Relaxed structures: Lu3Zr on amorphous ZrO2

The learned potential PET-MAD made the oxide and the electrode by melting and quenching. DFT then relaxed the atoms toward forces of 0.1 eV/Å.

A periodic stack of oxide and electrode (Lu32O84Zr53), relaxed in r2SCAN:
169
Lattice="10.5 0 0 0 10.5 0 0 0 25.1581" pbc="T T T"
Zr 3.202 2.167 0.198
Zr 0.508 6.125 0.174
Zr 3.612 8.88 0.338
Zr 9.409 9.61 0.569
Zr 9.736 2.493 0.826
O 2.903 0.287 0.91
Zr 6.534 1.175 0.982
O 0.102 4.346 1.064
O 7.191 6.641 1.13
O 10.325 7.826 1.169
O 4.87 2.782 1.292
O 7.661 2.984 1.415
O 10.408 0.663 1.521
O 7.576 9.738 1.564
O 4.642 5.514 1.899
O 5.037 8.579 1.874
Zr 6.551 4.681 2.03
O 1.814 6.052 2.029
O 2.302 2.582 2.081
O 2.313 8.73 2.171
Zr 1.727 0.244 2.577
Zr 6.893 7.972 2.634
O 5.598 0.984 2.815
Zr 3.737 7.19 2.795
Zr 1.136 4.257 2.952
O 10.15 2.854 3.176
Zr 0.642 7.616 3.232
Zr 4.072 2.572 3.333
O 8.941 7.855 3.447
O 7.488 5.747 3.473
O 0.361 9.677 3.672
O 5.791 3.777 3.761
O 8.429 0.79 3.905
O 2.99 0.865 4.003
O 0.035 5.639 3.972
O 5.372 7.282 4.088
O 2.604 3.892 4.36
O 2.398 7.395 4.402
O 7.015 9.261 4.369
Zr 6.489 0.712 4.551
Zr 9.151 9.413 4.879
Zr 9.257 2.358 4.957
Zr 8.821 6.204 4.999
O 4.869 2.033 5.232
O 0.027 7.847 5.389
O 8.417 4.199 5.6
Zr 5.88 8.116 5.843
O 7.317 2.034 5.909
Zr 6.136 3.843 5.864
O 8.034 7.88 6.123
O 9.429 0.486 6.245
O 0.3 2.923 6.209
Zr 3.716 0.635 6.257
Zr 1.933 8.066 6.291
O 1.927 10.097 6.255
O 5.648 10.23 6.328
Zr 2.189 4.056 6.488
O 4.332 4.378 6.593
O 4.054 8.143 6.87
O 2.309 6.09 7.048
O 2.701 2.16 7.139
Lu 0.708 1.014 7.385
Lu 9.36 4.031 7.741
Lu 7.472 0.876 7.795
Lu 4.366 5.986 7.966
Lu 7.803 7.276 8.199
Zr 0.694 6.33 8.481
Lu 4.793 9.274 8.693
Zr 3.673 1.98 9.171
Zr 10.062 8.89 9.809
Zr 1.978 10.17 10.006
Lu 6.731 3.174 10.276
Zr 1.268 4.086 10.28
Lu 9.783 1.666 10.433
Lu 9.27 5.95 10.795
Lu 7.422 10.173 10.969
Zr 4.018 4.411 11.123
Lu 5.673 7.221 11.203
Lu 2.002 7.164 11.362
Lu 4.367 10.377 11.711
Zr 2.153 1.938 12.095
Lu 0.189 9.894 12.687
Zr 8.293 7.885 12.821
Lu 9.928 3.892 12.936
Lu 6.713 4.84 13.239
Zr 2.391 4.497 13.554
Lu 8.179 1.545 13.844
Lu 4.683 2.299 13.968
Lu 6.087 9.54 14.274
Lu 4.046 6.873 14.412
Lu 0.242 6.814 14.478
Lu 2.777 9.867 14.587
Lu 0.884 1.923 15.005
Zr 9.088 9.512 15.333
Lu 7.439 6.815 15.658
Lu 9.174 3.987 16.371
Zr 1.877 4.967 16.646
Lu 5.124 4.569 16.699
Lu 6.503 1.312 16.797
Lu 3.267 1.731 17.286
Lu 4.79 8.819 17.3
Lu 1.21 8.594 17.518
Lu 9.726 1.141 17.779
O 5.444 2.896 18.084
O 1.501 6.2 18.291
Lu 8.326 8.562 18.304
O 4.825 0.247 18.359
O 9.441 3.556 18.639
O 4.373 5.345 18.629
O 7.614 1.214 18.732
O 3.136 8.418 18.765
Zr 9.941 5.907 18.944
O 6.188 8.519 18.988
O 10.342 7.987 19.078
Zr 6.301 6.365 19.277
Zr 7.471 3.163 19.441
O 2.805 1.88 19.598
O 8.207 6.693 19.631
Zr 3.003 6.55 19.711
O 10.474 1.308 19.795
Zr 0.823 3.119 19.789
Zr 4.29 3.423 19.763
Zr 2.957 10.304 19.797
Zr 6.278 10.449 19.912
O 8.225 9.61 20.221
Zr 10.433 9.801 20.324
O 6.112 4.502 20.441
O 5.685 1.853 20.542
O 2.591 4.59 20.492
O 4.829 6.961 20.582
O 10.423 4.947 20.653
O 4.63 9.934 21.258
O 8.431 3.182 21.372
O 2.514 7.48 21.473
O 1.656 10.157 21.523
O 10.111 8.298 21.928
O 1.055 2.851 21.965
O 4.202 3.205 21.991
O 6.92 0.281 22.271
O 9.603 0.5 22.309
Zr 4.577 7.949 22.348
Zr 8.255 9.162 22.306
O 6.658 7.943 22.39
Zr 4.968 1.216 22.585
Zr 2.424 4.267 22.582
Zr 5.806 4.478 22.602
Zr 9.491 4.806 22.565
O 7.573 5.506 22.573
Zr 8.211 1.872 22.903
O 4.121 5.728 22.85
Zr 1.418 8.309 22.962
Zr 1.037 1.037 23.12
O 0.901 5.501 23.237
O 6.327 2.645 23.327
O 3.064 1.454 23.383
O 3.282 9.173 23.425
O 9.306 3.292 23.912
O 0.544 9.77 24.201
O 9.238 6.116 24.314
Zr 7.261 6.809 24.255
O 8.312 8.666 24.28
O 5.074 7.615 24.434
O 2.942 4.142 24.616
O 5.239 0.677 24.7
O 5.973 5.077 24.654
O 2.187 7.241 24.674
O 1.008 2.085 24.814
O 8.412 1.035 24.954
Zr 4.048 5.877 25.106

A periodic stack of oxide and electrode (Lu32O84Zr53), relaxed in r2SCAN:
169
Lattice="10.5 0 0 0 10.5 0 0 0 24.4694" pbc="T T T"
Zr 6.778 6.012 0.043
O 8.382 7.304 0.239
Zr 1.74 3.515 0.301
O 2.766 1.705 0.646
O 3.257 6.733 0.997
Zr 9.243 9.008 0.985
O 5.256 1.113 1.096
O 0.166 4.834 1.119
O 0.312 2.27 1.204
Zr 9.07 3.354 1.223
O 8.172 0.167 1.448
O 0.329 7.266 1.448
O 3.315 4.052 1.479
Zr 2.033 8.376 1.485
O 7.223 2.572 1.581
O 5.863 5.554 1.737
O 0.564 9.913 1.695
O 3.601 9.717 1.855
Zr 4.069 2.329 2.348
O 8.423 5.046 2.411
Zr 3.612 5.704 2.692
O 8.853 8.081 2.778
Zr 0.555 1.08 2.862
Zr 10.097 6.121 3.039
Zr 7.329 1.079 3.109
O 6.436 9.579 3.159
O 9.347 2.099 3.327
O 2.689 7.755 3.311
O 2.346 1.901 3.385
O 1.749 5.191 3.43
O 4.712 3.999 3.556
Zr 6.665 5.149 3.589
Zr 4.551 8.88 3.595
O 5.366 1.488 3.816
O 5.097 6.758 3.839
O 7.258 3.231 4.251
Zr 7.713 8.587 4.395
O 0.754 10.297 4.604
O 8.375 0.028 4.665
O 10.004 4.673 4.654
O 7.905 6.457 4.66
O 0.201 7.25 4.665
O 3.486 10.098 4.765
Zr 1.603 4.472 5.332
Zr 2.028 8.403 5.293
Zr 5.348 2.872 5.385
Zr 8.919 3.025 5.506
Zr 2.309 1.167 5.581
O 5.987 8.488 5.669
O 0.627 2.638 5.8
O 5.732 4.94 5.783
O 2.724 6.304 5.794
O 3.253 3.196 5.929
Zr 9.499 6.376 6.141
Zr 4.703 6.798 6.083
Zr 9.973 10.093 6.245
O 8.706 8.391 6.37
O 6.952 2.643 6.695
Zr 4.651 9.945 6.671
O 9.217 1.417 6.886
O 8.666 4.552 6.899
O 0.623 5.278 6.926
O 0.803 8.389 7.127
Lu 6.633 4.666 7.781
Lu 7.088 8.169 7.883
Lu 2.002 6.59 7.958
Lu 0.474 2.089 8.067
Lu 3.72 2.377 8.066
Lu 7.558 1.352 8.337
Lu 2.13 9.858 8.356
Zr 9.764 5.088 8.859
Lu 10.014 8.163 9.08
Zr 4.634 6.957 9.506
Lu 5.372 10.108 9.81
Lu 2.201 4.384 10.367
Lu 5.555 3.063 10.731
Zr 7.33 5.861 10.761
Lu 10.283 0.242 10.899
Lu 9.335 3.222 11.091
Zr 2.119 7.764 11.069
Lu 2.809 0.877 11.322
Zr 7.947 8.569 11.538
Zr 7.307 0.87 11.876
Zr 10.165 6.087 11.903
Lu 4.529 5.559 12.376
Lu 4.809 8.889 12.692
Lu 1.996 3.347 13.34
Zr 10.444 8.707 13.343
Lu 7.329 3.555 13.492
Zr 4.893 1.603 13.555
Lu 7.353 6.655 14.006
Lu 9.919 1.429 14.151
Lu 2.297 6.801 14.191
Zr 2.472 0.107 14.459
Lu 7.5 9.809 14.608
Lu 10.322 5.122 15.24
Lu 4.445 4.365 15.531
Lu 4.706 8.136 15.938
Lu 0.926 8.771 16.346
Lu 1.772 2.579 16.609
Lu 7.723 3.68 16.634
Lu 5.471 1.177 16.758
O 0.514 4.399 17.241
Lu 8.434 7.127 17.327
O 5.024 9.676 17.321
O 3.316 4.021 17.444
Zr 2.155 5.852 17.626
Lu 9.141 0.636 17.823
O 5.879 3.152 17.85
Zr 2.916 10.359 18.321
O 8.756 2.785 18.368
O 1.875 7.922 18.404
O 8.582 9.08 18.397
O 6.993 0.765 18.513
Lu 5.739 5.566 18.508
O 1.833 1.81 18.649
O 3.911 6.459 18.718
Zr 6.469 9.261 18.783
Zr 9.981 4.48 19.031
Zr 3.867 2.728 19.134
O 9.652 6.579 19.102
O 6.895 7.156 19.381
Zr 0.086 8.669 19.362
O 1.405 5.279 19.615
O 4.318 9.213 19.597
Zr 7.029 2.782 19.694
O 9.966 0.4 19.783
O 5.461 4.259 20.184
Zr 3.157 7.555 20.205
O 1.802 9.914 20.177
O 8.177 4.47 20.544
O 5.255 1.907 20.645
Zr 1.407 1.449 20.678
O 0.09 3.232 20.716
Zr 8.373 6.655 20.795
O 2.779 3.128 20.866
O 6.605 9.748 20.906
O 9.156 8.545 21.041
Zr 4.485 0.088 21.128
O 1.351 7.704 21.17
O 8.055 1.926 21.294
Zr 8.811 0.039 21.463
O 3.407 5.861 21.497
Zr 1.566 4.816 21.657
O 9.907 5.711 21.98
O 4.31 8.293 21.962
Zr 4.67 3.788 22.112
O 0.149 0.451 22.258
Zr 9.098 3.55 22.283
O 2.823 0.453 22.363
O 7.168 6.889 22.368
Zr 1.293 9.271 22.446
Zr 6.41 8.708 22.763
O 5.366 0.086 23.173
O 5.976 2.788 23.207
O 0.425 3.713 23.175
O 2.966 3.834 23.181
O 5.19 5.379 23.355
O 1.663 6.125 23.444
Zr 3.724 6.813 23.416
O 7.913 9.999 23.379
O 10.467 8.462 23.725
O 8.693 2.28 23.893
O 8.444 4.785 24.019
Zr 10.189 6.248 24.04
O 2.667 8.864 24.005
Zr 6.906 1.35 24.269
O 5.528 7.779 24.309
Zr 3.767 0.159 24.449

A periodic stack of oxide and electrode (Lu32O84Zr53), relaxed in r2SCAN:
169
Lattice="10.5 0 0 0 10.5 0 0 0 24.7202" pbc="T T T"
O 2.852 1.566 0.039
Zr 4.556 0.261 0.136
O 5.488 4.781 0.074
Zr 7.377 8.806 0.133
O 9.551 2.896 0.311
Zr 3.863 3.51 0.302
O 9.259 7.746 0.295
O 1.52 7.772 0.347
O 8.681 10.29 0.944
O 0.781 0.274 0.961
O 7.652 5.537 1.095
O 0.121 5.377 1.601
O 3.373 9.942 1.594
O 3.572 4.943 1.74
O 6.022 10.486 1.651
O 1.347 2.911 1.81
Zr 5.524 6.065 1.824
O 7.599 2.358 1.896
O 4.192 7.578 1.923
O 6.901 7.894 1.866
O 4.202 2.276 2.002
Zr 8.945 6.658 2.238
Zr 2.094 8.349 2.227
Zr 2.432 1.212 2.334
Zr 9.593 3.332 2.334
O 10.448 8.27 2.504
Zr 9.892 10.193 2.711
Zr 1.942 4.756 2.938
Zr 5.933 1.714 3.042
Zr 5.156 9.048 3.005
O 8.587 4.715 3.277
O 10.046 1.635 3.412
O 1.872 6.699 3.362
O 1.501 10.145 3.432
O 5.959 6.069 3.672
O 4.45 0.363 3.849
O 0.395 3.986 4.086
O 3.436 8.576 4.215
O 8.736 6.981 4.324
O 2.399 1.953 4.362
O 7.243 1.227 4.512
O 5.43 3.096 4.47
O 6.388 8.845 4.579
O 9.303 9.68 4.562
O 3.067 4.848 4.666
Zr 9.419 5.141 5.185
Zr 0.428 2.195 5.307
Zr 2.752 6.886 5.313
Zr 2.739 10.32 5.254
Zr 6.648 6.93 5.485
Zr 3.712 3.184 5.687
Zr 7.651 10.021 5.739
O 0.695 6.195 5.828
Zr 9.868 7.979 5.809
Zr 7.023 2.87 5.891
O 9.181 2.941 5.988
O 7.44 4.938 5.963
O 4.639 6.932 6.109
O 1.706 8.627 6.151
O 1.069 0.637 6.454
O 3.691 1.128 6.598
O 1.678 3.334 6.589
O 5.3 3.11 7.034
O 7.185 1.106 7.082
O 9.209 9.678 7.215
Lu 1.163 5.149 7.738
Lu 5.274 0.834 8.089
Lu 8.124 5.28 8.082
Lu 2.119 1.831 8.188
Lu 4.526 7.202 8.222
Lu 0.814 9.305 8.153
Lu 8.83 1.349 8.512
Lu 7.924 8.513 8.668
Zr 5.466 4.025 8.922
Zr 3.131 5.15 10.273
Lu 9.959 6.462 10.536
Lu 0.574 2.943 10.713
Zr 7.948 3.539 10.698
Lu 5.162 9.226 10.692
Lu 4.008 2.222 10.883
Zr 2.241 0.083 10.956
Lu 6.548 6.311 10.958
Zr 2.089 7.9 10.996
Zr 9.834 9.86 11.076
Zr 6.935 1.019 11.483
Lu 5.389 4.083 12.691
Zr 1.568 5.301 12.692
Lu 7.601 8.766 13.002
Lu 9.508 1.693 13.093
Lu 4.066 7.245 13.423
Lu 8.935 4.808 13.456
Zr 0.123 7.458 13.482
Lu 4.542 0.209 13.601
Lu 2.3 2.539 13.762
Lu 1.221 10.034 13.984
Zr 6.724 6.205 14.739
Lu 6.852 2.281 14.94
Zr 8.814 10.36 15.466
Lu 0.699 5.097 15.803
Lu 4.145 4.436 15.88
Lu 6.146 9.226 16.09
Lu 10.23 2.152 16.229
Lu 9.272 7.509 16.32
Lu 2.514 8.009 16.403
Lu 3.009 1.297 16.996
O 1.489 6.244 17.453
Lu 5.492 6.756 17.532
Lu 8.002 4.597 17.636
O 1.08 1.627 17.849
O 3.454 3.527 17.841
O 2.351 9.642 17.92
O 10.187 8.102 18.236
O 6.258 9.212 18.386
Zr 0.171 10.077 18.357
Lu 7.355 0.809 18.464
O 4.651 0.96 18.479
O 6.937 2.959 18.821
Zr 3.008 5.625 18.818
Zr 4.214 9.324 18.819
Zr 0.033 6.059 19.074
O 6.946 6.22 19.119
Zr 8.023 8.082 19.067
Zr 4.828 2.983 19.24
Zr 0.193 2.691 19.407
O 4.434 7.244 19.412
O 9.192 4.42 19.582
O 8.777 10.053 19.774
O 1.318 4.334 19.872
O 1.741 7.089 20.039
O 0.962 0.589 20.126
O 9.315 7.099 20.412
O 3.741 4.87 20.584
Zr 5.579 5.972 20.661
O 3.732 2.096 20.831
Zr 7.854 3.522 20.785
O 6.831 1.264 20.913
O 3.547 9.349 20.864
O 9.356 2.141 20.953
O 5.821 3.74 20.973
O 6.774 8.199 21.048
Zr 2.416 0.598 21.468
Zr 8.559 0.372 21.711
O 7.438 5.429 21.762
Zr 2.235 7.713 21.798
Zr 2.464 4.005 21.935
O 4.309 7.193 22.133
Zr 5.294 8.886 22.214
Zr 8.781 7.108 22.3
Zr 5.514 2.095 22.384
O 1.473 2.214 22.368
O 2.058 5.846 22.637
O 4.389 0.358 22.734
O 0.315 7.516 22.82
O 8.891 9.109 22.813
O 1.657 9.653 22.77
O 7.455 3.031 23.043
O 4.093 3.502 22.976
O 7.082 0.253 23.342
O 9.813 0.855 23.446
O 9.416 5.424 23.47
O 7.082 7.131 23.609
Zr 7.314 5.032 23.912
Zr 0.061 9.27 24.139
O 1.758 4.033 24.202
Zr 0.689 5.958 24.289
O 5.326 8.947 24.251
Zr 0.837 2.074 24.359
O 5.593 2.033 24.524
Zr 7.911 1.622 24.717

A periodic stack of oxide and electrode (Lu32O84Zr53), relaxed in r2SCAN:
169
Lattice="10.5 0 0 0 10.5 0 0 0 24.9368" pbc="T T T"
O 5.879 4.024 0.067
Zr 3.31 9.481 0.051
Zr 6.992 8.845 0.169
O 7.835 0.148 0.344
O 8.447 3.261 0.333
Zr 7.515 5.424 0.292
Zr 6.715 2.048 0.408
Zr 4.052 5.835 0.609
O 2.029 6.186 0.665
O 10.229 1.416 1.064
O 3.838 7.902 1.215
O 0.388 3.845 1.284
O 8.058 7.408 1.289
O 2.452 0.063 1.477
O 10.315 9.217 1.484
O 5.168 1.649 1.638
O 3.289 4.233 1.724
O 10.487 6.607 1.937
O 5.986 9.218 2.018
O 7.807 4.757 2.219
O 5.322 6.093 2.316
O 7.552 1.903 2.376
Zr 9.165 3.092 2.384
Zr 1.393 5.147 2.36
Zr 0.795 0.348 2.56
Zr 3.901 2.577 2.892
Zr 9.217 7.97 2.951
Zr 4.799 7.907 3.115
Zr 6.539 0.337 3.215
O 2.042 1.9 3.42
O 8.321 9.729 3.494
O 10.012 1.708 3.737
O 10.298 4.333 3.724
Zr 6.524 5.188 3.758
O 2.943 8.072 3.826
O 5.012 3.82 4.03
O 4.684 0.954 4.077
O 2.324 4.54 4.238
O 7.886 6.787 4.165
O 0.398 9.669 4.238
O 10.47 7.039 4.542
O 5.712 9.128 4.654
Zr 0.976 2.961 4.888
O 7.837 4.053 4.9
O 5.301 6.535 4.924
O 7.312 1.136 4.976
Zr 1.54 8.156 5.2
Zr 9.17 0.267 5.265
Zr 9.34 5.51 5.322
Zr 3.822 5.066 5.596
Zr 4.566 10.397 5.808
O 0.424 1.46 6.198
Zr 6.766 7.781 6.222
Zr 6.789 2.716 6.257
O 2.551 6.634 6.255
O 8.245 9.183 6.294
O 2.688 9.637 6.28
O 0.105 4.256 6.458
O 5.429 4.242 6.603
O 8.184 6.298 6.726
O 5.373 1.347 6.884
O 5.32 9.056 7.359
Lu 1.574 0.434 7.696
Lu 9.641 2.582 7.66
Lu 3.385 7.998 7.85
Lu 1.532 5.055 8.089
Lu 8.861 9.455 8.357
Lu 5.107 4.769 8.617
Lu 5.52 0.525 8.832
Lu 8.47 5.93 8.764
Zr 6.111 7.799 9.516
Zr 2.944 2.605 9.926
Lu 7.576 3.016 10.017
Zr 0.687 7.446 10.021
Zr 0.104 3.086 10.498
Zr 3.469 7.004 10.749
Lu 0.151 0.019 10.795
Lu 3.194 10.024 10.87
Zr 7.574 0.28 11.333
Zr 8.736 8.327 11.391
Lu 5.739 5.327 11.761
Zr 2.065 4.823 11.899
Lu 5.218 2.022 12.074
Lu 9.085 5.486 12.061
Zr 5.759 8.616 12.319
Lu 1.634 1.888 12.967
Lu 8.692 2.538 13.135
Lu 1.228 7.76 13.163
Lu 3.687 10.244 14.211
Lu 9.856 10.174 14.224
Lu 4.155 6.732 14.264
Zr 6.776 0.327 14.353
Lu 3.741 3.6 14.459
Zr 6.658 4.245 14.516
Lu 0.502 4.521 14.53
Lu 7.709 7.42 14.539
Lu 9.006 2.051 16.614
Lu 1.751 1.825 16.75
Lu 1.783 8.935 16.749
Lu 5.373 8.937 16.834
Lu 5.231 1.814 17.012
Lu 8.919 5.492 17.095
Lu 8.963 8.824 17.246
Lu 5.346 5.383 17.254
Lu 1.892 5.452 17.285
O 7.281 1.844 17.847
O 3.332 1.829 18.196
O 0.122 1.946 18.188
O 5.424 7.323 18.242
O 3.24 8.697 18.287
O 5.355 0.013 18.404
O 5.236 3.549 18.428
O 7.269 5.39 18.496
O 0.149 5.676 18.497
O 0.321 8.619 18.5
O 3.506 5.525 18.635
Zr 0.176 0.128 19.183
Zr 7.36 0.247 19.154
Zr 7.143 3.437 19.177
Zr 0.093 3.703 19.321
Zr 7.201 7.248 19.329
Zr 3.387 0.053 19.357
Zr 3.362 3.488 19.473
Zr 3.913 7.369 19.68
O 8.341 8.939 19.824
Zr 10.289 7.194 19.961
O 9.191 0.933 20.303
O 1.541 2.746 20.517
O 8.74 3.784 20.489
O 2.152 7.066 20.737
O 1.68 10.461 20.741
O 5.565 6.795 20.803
O 3.947 1.428 20.861
O 3.98 9.101 20.884
O 8.485 6.8 21.045
O 6.336 3.294 21.146
O 0.215 5.311 21.131
O 6.733 0.114 21.259
O 3.701 4.348 21.308
O 10.483 8.641 21.496
Zr 7.987 1.923 21.657
Zr 8.484 9.142 21.937
Zr 2.025 5.311 22.147
Zr 2.024 8.748 22.136
Zr 2.21 1.771 22.213
Zr 8.839 5.099 22.162
Zr 5.034 0.437 22.482
O 9.208 3.178 22.838
Zr 5.258 3.758 22.795
Zr 5.384 7.063 22.803
O 8.901 0.337 22.862
O 6.925 5.31 22.956
O 6.74 8.56 22.958
O 3.012 10.442 23.008
O 3.983 2.235 23.227
O 1.52 3.684 23.23
O 1.245 6.806 23.185
O 6.472 1.88 23.289
O 3.688 7.993 23.326
O 4.079 5.414 23.498
O 0.715 1.258 23.605
O 9.1 8.503 24.015
O 9.365 5.657 24.191
O 1.247 9.073 24.233
Zr 10.47 2.99 24.391
O 5.201 10.11 24.428
Zr 9.964 10.345 24.584
O 5.968 6.846 24.816
Zr 0.22 7.254 24.899

A periodic stack of oxide and electrode (Lu32O84Zr53), relaxed in r2SCAN:
169
Lattice="10.5 0 0 0 10.5 0 0 0 24.4525" pbc="T T T"
Zr 9.619 0.124 0.141
Zr 2.24 2.479 0.078
Zr 1.841 7.629 0.289
Zr 7.365 2.677 0.651
Zr 9.706 5.555 0.666
O 0.348 9 0.765
O 3.188 4.077 0.861
O 0.701 3.916 0.994
O 3.173 9.137 1.034
O 0.867 1.22 1.068
O 3.592 1.25 1.068
O 5.815 9.497 1.055
O 3.321 6.575 1.343
O 6.213 6.871 1.284
O 8.371 9.078 1.341
O 5.826 4.083 1.635
O 8.602 4.029 1.683
O 8.752 1.202 1.757
O 0.692 6.625 1.769
O 6.246 1.516 1.917
Zr 4.67 7.977 2.121
O 8.724 6.547 2.199
Zr 10.287 2.641 2.405
Zr 2.114 5.043 2.367
Zr 2.485 0.092 2.482
Zr 9.853 8.239 2.607
Zr 7.159 10.229 2.559
Zr 7.012 5.575 2.788
Zr 5.28 2.75 3.262
O 0.912 9.463 3.409
O 1.373 1.649 3.517
O 3.362 3.76 3.463
O 0.482 4.359 3.535
O 3.933 1.098 3.617
O 6.016 8.827 3.595
O 3.484 8.944 3.594
O 5.139 6.19 3.688
O 8.814 9.571 3.899
O 6.944 3.764 4.088
O 2.35 6.284 4.053
O 9.53 2.108 4.247
O 6.343 0.946 4.303
O 10.369 7.351 4.592
O 7.63 6.471 4.666
Zr 0.174 0.404 4.913
Zr 1.952 8.233 4.964
Zr 4.74 10.098 4.973
Zr 2.758 2.23 5.054
Zr 7.833 1.893 5.22
Zr 3.915 5.108 5.188
Zr 0.608 5.522 5.283
O 4.683 3.129 5.406
Zr 5.793 7.318 5.495
O 2.079 4.117 5.92
Lu 8.676 8.524 5.911
Zr 7.701 4.798 5.987
O 6.401 9.29 6.135
O 8.905 0.389 6.208
O 3.683 8.726 6.244
O 1.137 1.655 6.336
O 0.633 9.361 6.338
O 4.08 0.993 6.381
O 5.669 5.283 6.394
O 9.686 4.776 6.58
O 7.312 2.665 6.968
Lu 2.403 0.023 7.286
Lu 5.258 2.381 7.59
Lu 1.113 3.235 7.837
Lu 3.223 7.229 7.847
Zr 5.933 9.142 8.192
Lu 8.535 0.925 8.262
Lu 6.156 6.019 8.424
Lu 9.373 5.895 8.495
Lu 0.436 8.543 8.667
Zr 8.033 8.665 10.234
Lu 3.457 9.581 10.154
Zr 0.764 0.766 10.328
Zr 6.398 0.701 10.509
Lu 3.401 2.459 10.544
Lu 9.351 3.126 10.625
Lu 1.559 5.305 10.778
Lu 6.241 4.002 11.119
Lu 4.709 6.933 11.236
Lu 8.749 6.096 11.778
Lu 0.871 8.27 11.986
Lu 9.038 0.363 12.532
Zr 2.888 0.121 12.691
Zr 1.022 2.598 12.885
Lu 6.295 9.088 13.118
Zr 3.679 4.481 13.236
Lu 5.66 1.73 13.303
Zr 6.313 5.876 13.79
Lu 8.431 3.422 13.9
Zr 0.649 5.402 14.015
Lu 3.378 7.655 14.108
Lu 9.156 7.87 14.409
Zr 1.057 10.136 14.85
Zr 3.191 1.899 15.057
Lu 8.202 0.268 15.872
Lu 0.224 2.401 16.004
Lu 2.997 4.662 16.338
Lu 4.745 10.105 16.375
Lu 5.989 2.99 16.466
Lu 8.909 5.362 16.672
Lu 1.259 7.388 16.704
Lu 5.612 6.621 16.887
O 6.665 0.97 17.492
O 5.425 4.514 17.909
O 3.487 6.425 17.89
Zr 2.719 1.812 18.031
O 7.465 6.35 17.995
O 0.034 6.226 18.078
O 0.555 2.194 18.188
O 5.556 8.364 18.182
O 2.552 4.041 18.348
Zr 8.51 2.104 18.422
O 9.211 4.052 18.419
O 3.94 10.44 18.405
Lu 0.115 10.351 18.643
O 1.407 8.506 18.658
Zr 3.512 8.326 18.889
Zr 0.647 4.364 18.971
O 8.905 8.781 19.099
Zr 5.6 0.789 19.409
Zr 7.305 4.557 19.373
O 4.157 2.411 19.46
Zr 4.209 4.914 19.513
Zr 7.104 7.785 19.549
O 6.848 2.367 19.791
Zr 10.284 7.349 19.793
O 9.4 1.034 20.128
O 6.814 9.903 20.217
O 4.462 6.875 20.284
O 1.891 0.969 20.399
O 8.761 6.153 20.368
O 1.299 6.115 20.455
O 0.228 3.792 20.811
O 3.328 9.084 20.8
O 2.989 4.163 20.995
O 5.77 4.427 21.005
O 0.034 9.031 21.009
Zr 8.53 9.932 21.343
Zr 3.247 2.211 21.405
O 5.044 1.162 21.468
O 8.247 3.725 21.532
O 7.327 7.862 21.704
Zr 1.681 9.964 21.79
Zr 9.755 2.303 21.898
Zr 6.512 2.561 22.002
Zr 7.34 5.689 21.978
Zr 1.498 5.022 22.135
Zr 4.093 7.597 22.149
O 10.471 0.425 22.698
O 1.376 2.998 22.781
O 2.277 8.359 22.932
O 2.86 0.738 23.04
O 3.221 5.907 23.056
O 5.683 6.477 23.134
O 5.185 9.004 23.145
O 4.146 3.081 23.215
O 8.222 9.657 23.373
O 6.655 4.032 23.586
O 0.6 6.107 23.651
O 6.342 1.376 23.766
O 8.333 6.42 23.843
O 8.988 2.236 23.864
Zr 6.995 8.084 24.028
Zr 4.712 0.273 24.069
Zr 4.747 4.79 24.176
